Relaxed structures: K2As3

One point defect at a time was put into K2As3: K vacancy (8-fold site); K vacancy (10-fold site); As vacancy (site 1 of 2). The perfect cell has 30 atoms. Its lattice was held, and the atoms relaxed.

K2As3 (Fmmm), relaxed in r2SCAN:
{"group": "Fmmm", "cell": {"a": 8.759, "b": 9.82, "c": 14.851}, "sites": [["As", "8i", 0, 0, 0.3386], ["As", "16n", 0.2366, 0, 0.4195], ["K", "8f", 0.25, 0.25, 0.25], ["K", "8h", 0, 0.2437, 0]]}

K2As3 (Fmmm), relaxed in PBEsol:
{"group": "Fmmm", "cell": {"a": 8.562, "b": 9.828, "c": 14.628}, "sites": [["As", "8i", 0, 0, 0.3359], ["As", "16n", 0.243, 0, 0.4181], ["K", "8f", 0.25, 0.25, 0.25], ["K", "8h", 0, 0.2493, 0]]}

K2As3 (Fmmm), relaxed in r2SCAN+D4:
{"group": "Fmmm", "cell": {"a": 8.671, "b": 9.784, "c": 14.739}, "sites": [["As", "8i", 0, 0, 0.3375], ["As", "16n", 0.2389, 0, 0.419], ["K", "8f", 0.25, 0.25, 0.25], ["K", "8h", 0, 0.2445, 0]]}

A neutral K vacancy (8-fold site) in K2As3 (Fmmm), 30-atom cell, relaxed in r2SCAN:
{"group": "F222", "cell": {"a": 9.82, "b": 14.851, "c": 26.278}, "sites": [["As", "8f", 0, 0.162, 0], ["As", "16k", 0.0002, 0.08, 0.9214], ["As", "16k", 0.0005, 0.0795, 0.2553], ["As", "16k", 0.0035, 0.0798, 0.5874], ["As", "16k", 0.0076, 0.1613, 0.6663], ["K", "4d", 0.25, 0.25, 0.75], ["K", "8e", 0.2424, 0, 0.5], ["K", "8h", 0.25, 0.25, 0.0909], ["K", "8h", 0.25, 0.25, 0.5832], ["K", "16k", 0.2423, 0.0067, 0.1676]]}

A neutral K vacancy (8-fold site) in K2As3 (Fmmm), 30-atom cell, relaxed in PBEsol:
{"group": "F222", "cell": {"a": 9.828, "b": 14.628, "c": 25.687}, "sites": [["As", "8f", 0, 0.1648, 0.5], ["As", "16k", 0.0001, 0.0815, 0.4193], ["As", "16k", 0.0013, 0.081, 0.7531], ["As", "16k", 0.0032, 0.0813, 0.0854], ["As", "16k", 0.0066, 0.164, 0.1665], ["K", "4c", 0.25, 0.25, 0.25], ["K", "8e", 0.2478, 0, 0], ["K", "8h", 0.25, 0.25, 0.0831], ["K", "8h", 0.25, 0.25, 0.5913], ["K", "16k", 0.2481, 0.006, 0.6676]]}

A neutral K vacancy (8-fold site) in K2As3 (Fmmm), 30-atom cell, relaxed in r2SCAN+D4:
{"group": "F222", "cell": {"a": 9.784, "b": 14.739, "c": 26.012}, "sites": [["As", "8f", 0, 0.1631, 0.5], ["As", "16k", 0.0002, 0.0806, 0.4207], ["As", "16k", 0.0008, 0.0801, 0.7544], ["As", "16k", 0.0033, 0.0804, 0.0869], ["As", "16k", 0.0068, 0.1625, 0.1666], ["K", "4c", 0.25, 0.25, 0.25], ["K", "8e", 0.243, 0, 0], ["K", "8h", 0.25, 0.25, 0.0832], ["K", "8h", 0.25, 0.25, 0.5908], ["K", "16k", 0.2433, 0.0065, 0.6676]]}

A neutral K vacancy (10-fold site) in K2As3 (Fmmm), 30-atom cell, relaxed in r2SCAN:
{"group": "Fmm2", "cell": {"a": 14.851, "b": 26.278, "c": 9.82}, "sites": [["As", "8d", 0.161, 0, 0.8421], ["As", "16e", 0.0792, 0.0784, 0.838], ["As", "16e", 0.0795, 0.0885, 0.3315], ["As", "16e", 0.0802, 0.2461, 0.3308], ["As", "16e", 0.1614, 0.167, 0.3286], ["K", "4a", 0, 0, 0.0961], ["K", "8b", 0.25, 0.25, 0.079], ["K", "8c", 0, 0.1653, 0.5884], ["K", "8c", 0, 0.1673, 0.0742], ["K", "16e", 0.243, 0.0804, 0.5845]]}

A neutral K vacancy (10-fold site) in K2As3 (Fmmm), 30-atom cell, relaxed in PBEsol:
{"group": "Fmm2", "cell": {"a": 14.628, "b": 25.687, "c": 9.828}, "sites": [["As", "8d", 0.1636, 0, 0.8423], ["As", "16e", 0.0807, 0.0806, 0.8386], ["As", "16e", 0.0809, 0.0863, 0.3311], ["As", "16e", 0.0816, 0.2481, 0.331], ["As", "16e", 0.1641, 0.1669, 0.329], ["K", "4a", 0, 0, 0.0893], ["K", "8b", 0.25, 0.25, 0.0794], ["K", "8c", 0, 0.1651, 0.5831], ["K", "8c", 0, 0.1673, 0.08], ["K", "16e", 0.2427, 0.0804, 0.5849]]}

A neutral K vacancy (10-fold site) in K2As3 (Fmmm), 30-atom cell, relaxed in r2SCAN+D4:
{"group": "Fmm2", "cell": {"a": 14.739, "b": 26.012, "c": 9.784}, "sites": [["As", "8d", 0.162, 0, 0.841], ["As", "16e", 0.0798, 0.0792, 0.8373], ["As", "16e", 0.08, 0.0873, 0.3322], ["As", "16e", 0.0807, 0.2466, 0.3312], ["As", "16e", 0.1624, 0.1667, 0.3288], ["K", "4a", 0, 0, 0.0941], ["K", "8b", 0.25, 0.25, 0.0794], ["K", "8c", 0, 0.1652, 0.5881], ["K", "8c", 0, 0.1671, 0.0753], ["K", "16e", 0.2434, 0.0804, 0.5844]]}

A neutral As vacancy (site 1 of 2) in K2As3 (Fmmm), 30-atom cell, spin-polarized, relaxed in r2SCAN:
{"group": "Fmm2", "cell": {"a": 9.82, "b": 26.278, "c": 14.851}, "sites": [["As", "4a", 0, 0, 0.991], ["As", "8c", 0, 0.0455, 0.7357], ["As", "8c", 0, 0.0758, 0.8903], ["As", "8c", 0, 0.0884, 0.2577], ["As", "8c", 0, 0.0889, 0.4187], ["As", "8c", 0, 0.1671, 0.176], ["As", "8c", 0, 0.1673, 0.5002], ["As", "8c", 0, 0.2457, 0.4181], ["As", "8c", 0, 0.2459, 0.2571], ["K", "8b", 0.25, 0.25, 0.0873], ["K", "8d", 0.2305, 0, 0.3459], ["K", "16e", 0.2398, 0.0818, 0.0797], ["K", "16e", 0.2422, 0.166, 0.8367]]}

A neutral As vacancy (site 1 of 2) in K2As3 (Fmmm), 30-atom cell, spin-polarized, relaxed in PBEsol:
{"group": "Fmm2", "cell": {"a": 9.828, "b": 25.687, "c": 14.628}, "sites": [["As", "4a", 0, 0, 0.9932], ["As", "8c", 0, 0.0466, 0.7349], ["As", "8c", 0, 0.0774, 0.8918], ["As", "8c", 0, 0.0865, 0.2559], ["As", "8c", 0, 0.087, 0.4198], ["As", "8c", 0, 0.1672, 0.1728], ["As", "8c", 0, 0.1675, 0.5027], ["As", "8c", 0, 0.248, 0.2553], ["As", "8c", 0, 0.248, 0.4193], ["K", "8b", 0.25, 0.25, 0.0869], ["K", "8d", 0.2343, 0, 0.3456], ["K", "16e", 0.2415, 0.082, 0.0804], ["K", "16e", 0.2476, 0.1661, 0.8365]]}

A neutral As vacancy (site 1 of 2) in K2As3 (Fmmm), 30-atom cell, spin-polarized, relaxed in r2SCAN+D4:
{"group": "Fmm2", "cell": {"a": 9.784, "b": 26.012, "c": 14.739}, "sites": [["As", "4a", 0, 0, 0.9925], ["As", "8c", 0, 0.046, 0.7355], ["As", "8c", 0, 0.0765, 0.8913], ["As", "8c", 0, 0.0877, 0.257], ["As", "8c", 0, 0.0882, 0.4192], ["As", "8c", 0, 0.1671, 0.1746], ["As", "8c", 0, 0.1674, 0.5011], ["As", "8c", 0, 0.2466, 0.4184], ["As", "8c", 0, 0.2466, 0.2563], ["K", "8b", 0.25, 0.25, 0.087], ["K", "8d", 0.2311, 0, 0.3461], ["K", "16e", 0.2405, 0.0818, 0.08], ["K", "16e", 0.2426, 0.1659, 0.8363]]}
